Relaxed structures from a DFT study of the Al vacancy at the threading mixed (a+c) dislocation in AlN (P63mc)

They can include metastable forms and reference structures, such as a clean host or a free molecule. Learned potentials proposed many of the starting structures, and made any amorphous part.

The defect in the dipole's cell (Al335N336, charge -3), relaxed in r2SCAN:
671
Lattice="18.421 -18.8895 1.8583 18.7425 18.8895 -2.6399 0 0 9.9566" pbc="T T T"
N 21.321 8.977 -1.505
N 22.9 11.646 -1.536
N 16.71 11.751 -1.47
N 19.836 11.696 -1.422
N 15.296 14.514 -1.373
Al 27.52 7.197 -1.336
N 18.465 14.42 -1.257
N 21.56 14.372 -1.287
Al 25.952 9.819 -1.239
Al 13.502 9.958 -1.141
Al 15.118 7.215 -0.992
Al 24.449 7.192 -1.032
Al 22.888 9.865 -0.979
Al 24.481 12.509 -1.017
N 20.382 17.093 -0.994
N 17.293 17.154 -0.989
Al 26.1 4.57 -0.942
Al 18.267 7.215 -0.869
Al 21.379 7.197 -0.882
Al 16.661 9.929 -0.935
Al 19.796 9.895 -0.88
Al 15.141 12.669 -0.935
Al 16.836 4.514 -0.787
Al 23.05 4.512 -0.793
Al 18.306 12.604 -0.797
Al 21.418 12.568 -0.821
Al 34.492 0.99 -0.673
Al 31.436 1.252 -0.68
Al 27.916 2.077 -0.694
Al 19.965 4.514 -0.743
Al 18.679 1.813 -0.561
Al 21.774 1.813 -0.568
Al 24.864 1.847 -0.621
Al 16.951 15.338 -0.616
Al 20.073 15.282 -0.589
Al 29.571 -0.417 -0.522
N 31.607 4.579 -0.463
Al 23.585 -0.88 -0.347
Al 26.666 -0.794 -0.348
Al 33.241 3.756 -0.323
Al 18.898 18.009 -0.299
Al 9.502 0.615 -0.246
Al 25.452 -3.555 -0.078
N 30.382 -4.271 -0.007
Al 6.574 0.779 -0.004
Al 3.498 0.862 0.039
N 7.165 4.388 0.023
Al 28.654 -3.428 0.135
Al 27.19 -6.225 0.208
Al 13.11 -3.715 0.221
N 8.848 7.121 0.314
Al 5.478 3.536 0.376
N 28.972 4.598 0.411
N 10.454 4.299 0.505
N 27.462 7.211 0.548
N 10.41 9.939 0.473
Al 30.358 -6.109 0.561
N 8.706 -4.764 0.628
N 25.911 9.845 0.648
Al 11.78 -6.479 0.716
Al 8.816 3.248 0.718
Al 7.22 6.185 0.704
N 11.982 7.148 0.658
N 7.171 -7.327 0.81
Al 10.311 -3.863 0.81
Al 30.53 3.782 0.783
N 13.53 9.965 0.776
N 32.628 -1.579 0.897
N 26.084 4.537 0.947
N 15.144 7.215 0.921
N 24.427 7.19 0.855
N 22.863 9.875 0.914
N 24.423 12.542 0.874
Al 10.264 -9.085 0.989
N 13.706 4.454 0.958
Al 29.032 6.336 0.963
N 18.281 7.212 1.035
N 21.378 7.193 1.015
N 16.675 9.934 0.973
N 19.79 9.901 1.02
N 15.161 12.681 0.975
Al 32.228 -3.395 1.098
N 16.866 4.503 1.121
N 23.058 4.497 1.1
Al 10.377 6.144 1.055
Al 27.489 8.975 1.082
N 18.295 12.618 1.106
N 21.383 12.587 1.076
Al 8.757 -6.465 1.217
N 5.828 -4.591 1.16
N 34.499 1.032 1.228
N 31.427 1.387 1.204
N 27.946 1.979 1.202
N 19.984 4.502 1.158
Al 11.944 8.992 1.207
N 12.569 1.678 1.291
N 15.624 1.772 1.318
N 18.708 1.799 1.342
N 21.795 1.795 1.333
N 24.875 1.815 1.276
N 20.021 15.31 1.312
N 16.913 15.353 1.289
N 29.546 -0.499 1.357
Al 13.568 6.28 1.422
Al 25.997 6.331 1.382
Al 24.42 8.969 1.406
Al 13.521 11.8 1.37
N 7.834 -1.978 1.487
N 26.669 -0.834 1.544
N 9.562 1.362 1.471
Al 12.164 3.475 1.503
Al 15.084 9.037 1.469
N 4.729 -1.84 1.588
N 14.34 -0.981 1.619
N 17.425 -0.921 1.574
N 20.516 -0.913 1.554
N 23.603 -0.904 1.553
Al 34.253 -0.794 1.584
Al 27.688 3.778 1.555
N 33.339 3.829 1.628
Al 16.72 6.319 1.609
Al 22.941 6.296 1.589
Al 18.229 9.016 1.595
Al 21.343 8.985 1.577
Al 22.924 11.645 1.552
Al 16.698 11.735 1.599
N 18.85 18.042 1.599
N 22.335 -14.391 1.702
N 19.19 -14.348 1.69
Al 7.429 -3.781 1.691
Al 31.314 -0.488 1.748
Al 15.318 3.588 1.715
Al 24.633 3.623 1.703
Al 19.847 6.308 1.659
Al 19.838 11.686 1.656
Al 15.26 14.47 1.69
N 16.1 -14.286 1.797
N 19.228 -3.618 1.763
N 22.335 -3.619 1.755
N 25.475 -3.586 1.83
N 11.27 -1.067 1.766
Al 18.452 3.611 1.793
Al 21.558 3.605 1.789
Al 18.445 14.392 1.815
Al 21.55 14.351 1.794
Al 18.837 -17.981 1.913
N 17.811 -11.657 1.923
N 20.925 -11.69 1.855
N 24.085 -11.734 1.936
N 19.418 -8.997 1.942
N 22.543 -9.016 1.936
N 20.928 -6.317 1.881
N 24.059 -6.313 1.933
N 16.151 -3.632 1.862
N 6.617 0.842 1.91
N 3.521 0.892 1.939
Al 26.488 0.999 1.927
N 17.826 -6.314 1.953
Al 4.412 -3.649 1.968
N 28.671 -3.455 2.033
Al 14.114 0.846 1.988
Al 17.19 0.897 1.997
Al 20.281 0.902 1.998
Al 23.38 0.914 1.98
Al 29.591 1.399 1.982
Al 33.036 2.043 1.955
N 16.32 -8.999 2.104
N 25.693 -9.012 2.07
N 27.217 -6.242 2.118
N 13.104 -3.715 2.092
Al 11.109 0.723 2.126
Al 17.277 17.116 2.087
Al 20.359 17.067 2.081
Al 17.619 -15.261 2.234
Al 20.731 -15.299 2.184
N 14.699 -11.673 2.18
N 14.756 -6.338 2.169
Al 18.997 -1.804 2.218
Al 22.095 -1.801 2.209
Al 25.199 -1.756 2.233
Al 28.305 -1.605 2.226
Al 6.385 -1.01 2.235
Al 9.652 -1.935 2.329
Al 15.91 -1.818 2.275
Al 3.249 -0.929 2.313
N 5.466 3.587 2.289
Al 19.357 -12.589 2.412
Al 22.477 -12.622 2.414
N 13.257 -9.001 2.427
Al 17.711 -4.508 2.449
Al 20.799 -4.506 2.387
Al 23.93 -4.49 2.423
Al 12.836 -1.893 2.36
Al 20.974 -9.907 2.499
Al 19.388 -7.203 2.516
Al 22.498 -7.209 2.501
N 30.408 -6.118 2.485
Al 16.281 -12.559 2.564
Al 17.883 -9.892 2.586
Al 24.105 -9.929 2.56
Al 25.646 -7.182 2.617
N 11.714 -6.386 2.593
Al 14.669 -4.535 2.631
Al 27.121 -4.391 2.575
Al 5.134 1.745 2.624
Al 2.035 1.798 2.63
N 8.669 3.628 2.623
N 30.47 3.608 2.563
N 7.212 6.293 2.614
N 11.707 -11.629 2.683
Al 16.318 -7.211 2.67
N 10.116 -3.744 2.728
Al 8.202 1.737 2.655
Al 14.814 -9.906 2.831
Al 27.248 -9.934 2.764
Al 31.969 4.613 2.81
N 10.203 -9.035 2.867
Al 28.801 -7.101 2.879
N 28.993 6.233 2.87
Al 13.226 -12.615 2.973
Al 13.294 -7.237 3.003
N 32.165 -3.425 2.975
N 10.428 6.187 2.971
N 27.445 8.93 2.966
N 8.689 -6.402 3.099
Al 11.68 -4.58 3.068
Al 30.427 -4.279 3.084
Al 7.09 4.458 3.067
N 11.979 8.991 3.125
Al 11.79 -9.891 3.26
N 13.593 6.273 3.333
N 25.946 6.298 3.263
N 24.383 8.952 3.294
N 13.547 11.809 3.287
N 12.141 3.494 3.405
Al 8.808 7.116 3.373
N 15.102 9.036 3.38
N 22.906 11.648 3.443
Al 10.264 -7.285 3.455
N 34.224 -0.769 3.474
N 27.637 3.713 3.451
Al 10.39 4.331 3.535
N 16.719 6.309 3.515
N 22.905 6.273 3.484
N 18.228 9.014 3.499
N 21.325 8.977 3.473
Al 10.382 9.933 3.535
N 16.711 11.75 3.508
N 7.295 -3.686 3.575
N 31.298 -0.485 3.618
N 15.304 3.574 3.625
N 24.586 3.586 3.593
N 19.827 6.293 3.56
Al 27.536 7.176 3.625
N 19.838 11.694 3.556
N 15.295 14.51 3.605
N 18.426 3.59 3.698
N 21.519 3.577 3.689
Al 29.323 4.475 3.729
Al 11.951 7.148 3.721
Al 25.963 9.833 3.735
N 18.466 14.413 3.72
N 21.558 14.368 3.689
N 18.855 -17.953 3.815
Al 8.843 -4.661 3.767
N 26.426 0.952 3.824
N 33.036 2.063 3.84
Al 13.503 9.96 3.837
Al 7.23 -7.284 3.904
N 4.331 -3.614 3.861
N 14.087 0.812 3.89
N 17.16 0.867 3.897
N 20.242 0.873 3.9
N 23.331 0.88 3.882
N 29.513 1.311 3.857
Al 24.456 7.198 3.948
Al 32.62 -1.619 3.978
N 11.092 0.659 4.021
Al 13.648 4.469 4.014
Al 26.106 4.574 4.018
Al 15.117 7.216 3.987
Al 16.662 9.928 4.044
Al 22.892 9.867 4
Al 24.484 12.515 3.967
Al 15.141 12.667 4.043
N 17.298 17.137 3.988
N 20.378 17.088 3.982
N 20.746 -15.27 4.087
N 17.657 -15.228 4.127
N 18.965 -1.832 4.12
N 22.061 -1.83 4.111
N 25.165 -1.795 4.134
N 28.257 -1.68 4.117
N 9.393 -1.332 4.122
N 6.261 -0.964 4.132
Al 18.267 7.215 4.109
Al 21.381 7.197 4.097
Al 19.798 9.894 4.099
N 12.85 -1.996 4.247
N 15.883 -1.855 4.178
N 3.176 -0.887 4.213
Al 16.834 4.516 4.19
Al 19.967 4.514 4.235
Al 23.059 4.511 4.182
Al 18.308 12.6 4.182
Al 21.419 12.565 4.158
N 19.367 -12.561 4.309
N 22.483 -12.587 4.319
Al 5.85 -4.606 4.256
N 17.683 -4.53 4.344
N 20.776 -4.523 4.288
N 23.916 -4.509 4.33
Al 34.487 0.982 4.283
Al 31.385 1.329 4.331
Al 27.888 2.018 4.299
N 16.298 -12.507 4.447
N 20.973 -9.89 4.4
N 19.372 -7.205 4.413
N 22.491 -7.206 4.406
Al 12.487 1.715 4.369
Al 15.574 1.793 4.384
Al 18.674 1.816 4.416
Al 21.77 1.814 4.411
Al 24.854 1.844 4.364
Al 16.951 15.329 4.362
Al 20.071 15.279 4.389
Al 17.368 -17.037 4.527
N 17.875 -9.871 4.478
N 24.108 -9.897 4.468
N 25.655 -7.186 4.531
N 14.632 -4.58 4.52
N 27.117 -4.427 4.493
Al 7.734 -2.031 4.532
Al 29.587 -0.481 4.5
N 8.087 1.693 4.505
N 1.98 1.84 4.529
N 5.05 1.797 4.521
N 16.291 -7.213 4.559
Al 11.254 -1.153 4.636
Al 20.492 -0.892 4.63
Al 23.585 -0.88 4.631
Al 26.668 -0.798 4.632
N 14.798 -9.865 4.71
N 27.274 -9.922 4.681
Al 4.692 -1.874 4.654
Al 14.298 -0.945 4.706
Al 17.397 -0.895 4.652
N 31.943 4.775 4.671
Al 18.894 18.004 4.678
Al 19.236 -14.376 4.766
Al 22.349 -14.419 4.769
N 28.832 -7.115 4.798
Al 19.212 -3.595 4.839
Al 22.315 -3.597 4.828
Al 9.414 0.503 4.816
Al 33.431 3.697 4.756
Al 16.182 -14.312 4.867
N 13.238 -12.516 4.868
Al 20.939 -11.701 4.931
N 13.241 -7.254 4.882
Al 16.144 -3.604 4.94
Al 25.454 -3.556 4.899
Al 17.86 -11.664 5.01
Al 24.065 -11.72 5.002
Al 19.431 -8.99 5.023
Al 22.534 -9.006 5.01
Al 17.832 -6.293 5.033
Al 20.919 -6.3 4.957
Al 24.041 -6.296 5.004
N 11.604 -4.635 4.954
N 30.382 -4.271 4.976
Al 6.525 0.768 4.985
Al 3.492 0.864 5.015
N 7.061 4.46 4.975
N 11.737 -9.897 5.136
Al 25.672 -9.008 5.136
Al 28.652 -3.43 5.124
Al 16.357 -8.979 5.182
Al 27.19 -6.226 5.186
Al 13.144 -3.659 5.194
Al 14.815 -11.635 5.252
N 10.201 -7.308 5.328
Al 14.782 -6.314 5.263
N 8.831 7.123 5.295
Al 5.432 3.541 5.362
N 10.395 4.312 5.438
Al 13.309 -9.003 5.52
Al 30.358 -6.11 5.54
Al 8.624 3.488 5.533
N 27.481 7.187 5.505
N 10.409 9.938 5.452
N 8.746 -4.657 5.629
N 11.974 7.143 5.641
N 25.915 9.845 5.619
Al 11.772 -11.643 5.742
Al 11.759 -6.377 5.662
N 29.154 4.506 5.69
Al 7.188 6.223 5.702
N 7.186 -7.298 5.784
N 24.436 7.192 5.835
N 13.528 9.962 5.755
N 32.621 -1.584 5.88
N 13.689 4.432 5.934
N 26.066 4.549 5.892
N 15.139 7.208 5.899
N 22.866 9.877 5.892
N 24.429 12.545 5.855
Al 10.265 -9.038 5.974
Al 10.3 -3.817 6.026
Al 10.368 6.137 6.025
Al 29.076 6.377 5.958
N 18.28 7.209 6.014
N 21.38 7.193 5.993
Al 27.49 8.965 6.046
N 16.674 9.931 5.951
N 19.791 9.9 5.999
N 15.161 12.678 5.953
N 5.835 -4.586 6.14
Al 32.224 -3.394 6.072
N 16.861 4.498 6.099
N 19.983 4.501 6.136
N 23.059 4.496 6.076
N 18.295 12.617 6.085
N 21.383 12.586 6.054
Al 8.761 -6.413 6.19
N 34.535 0.993 6.184
N 31.483 1.329 6.23
N 27.901 1.942 6.155
Al 11.942 8.989 6.186
N 29.544 -0.546 6.343
N 12.515 1.632 6.27
N 15.604 1.762 6.29
N 18.701 1.797 6.32
N 21.791 1.795 6.312
N 24.874 1.815 6.265
Al 13.52 11.798 6.348
N 20.019 15.309 6.29
N 16.911 15.352 6.268
N 17.332 -17.001 6.423
N 7.771 -1.956 6.412
Al 13.562 6.269 6.399
Al 26.007 6.33 6.361
Al 15.082 9.033 6.447
Al 24.424 8.971 6.385
N 11.223 -1.379 6.522
N 20.51 -0.911 6.532
N 23.599 -0.905 6.531
N 26.66 -0.845 6.526
Al 12.157 3.457 6.502
Al 27.611 3.716 6.491
Al 22.926 11.647 6.531
N 4.71 -1.849 6.556
N 14.29 -1.006 6.614
N 17.411 -0.923 6.555
Al 34.252 -0.816 6.554
N 9.416 0.566 6.65
N 33.412 3.691 6.608
Al 16.719 6.316 6.587
Al 19.848 6.308 6.637
Al 22.944 6.296 6.565
Al 18.229 9.014 6.574
Al 21.345 8.985 6.555
Al 16.698 11.733 6.577
Al 19.838 11.686 6.635
N 18.845 18.043 6.577
N 22.32 -14.383 6.676
N 19.213 -14.342 6.664
Al 7.409 -3.738 6.694
N 19.23 -3.613 6.74
N 22.335 -3.618 6.733
Al 31.281 -0.482 6.748
Al 15.316 3.581 6.696
Al 24.632 3.626 6.687
Al 31.735 4.511 6.658
Al 15.26 14.466 6.667
N 16.174 -14.271 6.756
N 20.931 -11.683 6.833
N 16.154 -3.634 6.835
N 25.472 -3.591 6.808
Al 29.673 1.708 6.84
Al 18.451 3.61 6.772
Al 21.557 3.605 6.767
Al 18.444 14.393 6.795
Al 21.55 14.351 6.774
Al 18.837 -17.984 6.89
N 24.072 -11.713 6.915
N 17.841 -11.647 6.903
N 19.428 -8.989 6.92
N 22.543 -9.009 6.915
N 17.838 -6.303 6.929
N 20.931 -6.312 6.859
N 24.059 -6.313 6.911
Al 4.404 -3.654 6.946
N 6.53 0.798 6.86
N 3.508 0.888 6.915
Al 26.496 0.984 6.919
Al 33.081 1.94 6.946
N 30.009 3.817 6.851
N 25.691 -9.009 7.049
N 28.666 -3.467 7.027
Al 14.111 0.83 6.983
Al 17.184 0.895 6.977
Al 20.277 0.903 6.977
Al 23.377 0.913 6.958
N 14.815 -11.559 7.126
N 16.352 -8.967 7.073
N 14.773 -6.343 7.148
N 27.215 -6.246 7.097
N 13.127 -3.763 7.068
Al 11.172 0.542 7.097
Al 17.27 17.121 7.063
Al 20.354 17.068 7.059
Al 17.662 -15.261 7.211
Al 20.733 -15.3 7.166
Al 18.991 -1.802 7.198
Al 22.091 -1.8 7.187
Al 25.194 -1.762 7.209
Al 28.307 -1.606 7.203
Al 9.385 -1.292 7.222
Al 6.325 -1.024 7.239
Al 15.891 -1.825 7.261
Al 3.236 -0.932 7.292
N 5.459 3.566 7.271
Al 19.372 -12.586 7.394
Al 22.473 -12.616 7.394
N 13.277 -9.002 7.402
Al 17.716 -4.502 7.429
Al 20.799 -4.503 7.366
Al 23.928 -4.492 7.401
Al 12.784 -1.98 7.404
N 8.649 3.474 7.408
Al 16.316 -12.547 7.538
Al 20.978 -9.902 7.479
Al 24.1 -9.918 7.542
Al 19.393 -7.198 7.495
Al 22.498 -7.205 7.481
N 11.723 -6.414 7.528
N 30.408 -6.122 7.463
Al 8.159 1.62 7.524
N 11.697 -11.575 7.608
Al 17.896 -9.884 7.562
Al 25.645 -7.182 7.596
Al 14.688 -4.549 7.626
Al 27.116 -4.398 7.555
Al 5.115 1.735 7.621
Al 2.031 1.796 7.612
N 7.227 6.235 7.61
Al 27.246 -9.932 7.742
Al 16.337 -7.199 7.653
Al 14.862 -9.848 7.824
N 10.171 -3.748 7.804
N 28.984 6.338 7.821
Al 13.32 -12.366 7.86
N 10.205 -9.019 7.852
Al 28.8 -7.103 7.858
N 27.425 8.924 7.932
Al 13.299 -7.242 7.97
N 32.166 -3.43 7.953
N 10.425 6.151 7.952
N 8.688 -6.397 8.063
Al 11.714 -4.646 8.089
Al 30.422 -4.28 8.056
Al 7.143 4.359 8.065
N 11.977 8.985 8.102
Al 11.791 -9.862 8.245
N 25.946 6.294 8.249
N 27.549 3.688 8.334
N 13.596 6.267 8.308
N 24.374 8.944 8.273
N 13.546 11.808 8.266
Al 10.267 -7.269 8.439
N 12.158 3.487 8.386
Al 8.811 7.099 8.355
N 15.101 9.035 8.358
N 34.212 -0.769 8.451
Al 29.189 4.599 8.486
N 16.719 6.307 8.493
N 19.825 6.293 8.538
N 22.899 6.27 8.459
N 18.227 9.015 8.478
Al 10.381 9.929 8.513
N 7.292 -3.654 8.559
N 31.271 -0.519 8.623
N 15.31 3.566 8.603
N 24.575 3.591 8.582
Al 10.437 4.312 8.554
Al 8.827 -4.652 8.74
N 18.427 3.588 8.677
N 21.515 3.575 8.667
Al 11.955 7.141 8.699
N 18.861 -17.959 8.792
N 4.328 -3.615 8.839
N 26.461 0.961 8.825
N 29.606 1.49 8.773
N 33.037 2.027 8.82
Al 7.237 -7.284 8.886
Al 32.615 -1.641 8.946
N 11.184 0.564 8.923
N 14.119 0.795 8.87
N 17.169 0.864 8.876
N 20.246 0.871 8.878
N 23.338 0.878 8.859
Al 13.66 4.465 9.001
N 20.746 -15.272 9.071
N 17.658 -15.236 9.111
N 18.961 -1.835 9.098
N 22.06 -1.831 9.089
N 25.165 -1.793 9.112
N 28.264 -1.649 9.098
N 9.26 -1.138 9.053
N 6.242 -0.975 9.141
Al 5.855 -4.598 9.236
N 15.869 -1.865 9.156
N 3.17 -0.889 9.192
N 19.365 -12.566 9.292
N 22.485 -12.594 9.297
N 17.681 -4.536 9.325
N 20.775 -4.526 9.267
N 23.915 -4.51 9.31
N 12.789 -2.043 9.283
N 16.286 -12.541 9.425
N 20.973 -9.894 9.38
N 19.371 -7.21 9.393
N 22.492 -7.211 9.386
Al 12.504 1.65 9.36
N 8.058 1.678 9.352
Al 15.586 1.785 9.372
Al 17.375 -17.05 9.501
N 17.873 -9.883 9.456
N 24.114 -9.914 9.451
N 16.294 -7.234 9.544
N 25.656 -7.19 9.511
N 14.642 -4.6 9.511
N 27.115 -4.423 9.472
N 1.983 1.838 9.511
N 5.059 1.785 9.521
Al 7.756 -2.003 9.557
Al 4.685 -1.875 9.645
Al 17.386 -0.901 9.628
Al 20.489 -0.894 9.608
Al 19.232 -14.381 9.75
N 13.214 -12.56 9.735
N 14.807 -9.923 9.711
N 27.275 -9.935 9.659
Al 14.253 -0.969 9.678
Al 22.355 -14.424 9.754
N 28.831 -7.117 9.777
Al 19.209 -3.599 9.818
Al 22.314 -3.599 9.807
Al 16.171 -14.335 9.876
Al 20.94 -11.706 9.911
N 13.263 -7.319 9.852
Al 20.919 -6.304 9.936
N 11.697 -4.843 9.923
Al 16.138 -3.609 9.923
Al 10.989 -1.576 9.853
Al 17.846 -11.678 9.986
Al 24.077 -11.748 9.986
Al 19.428 -8.997 10.001
Al 22.537 -9.015 9.989
Al 17.829 -6.301 10.015
Al 24.042 -6.298 9.984
N 11.752 -9.942 10.127
Al 25.674 -9.015 10.116
Al 14.775 -11.718 10.243
Al 16.354 -9.004 10.171
Al 14.776 -6.336 10.238
N 10.203 -7.361 10.317
Al 13.322 -9.044 10.502
Al 11.831 -11.693 10.757
N 17.328 -17.005 11.4
